Relaxed crystal structures

Sc2Ni21B6 (Fm-3m), relaxed in r2SCAN:
{"group": "Fm-3m", "cell": {"a": 10.46}, "sites": [["Sc", "8c", 0.25, 0.25, 0.25], ["Ni", "4a", 0, 0, 0], ["Ni", "32f", 0.3854, 0.3854, 0.3854], ["Ni", "48h", 0, 0.169, 0.169], ["B", "24e", 0.2707, 0, 0]]}
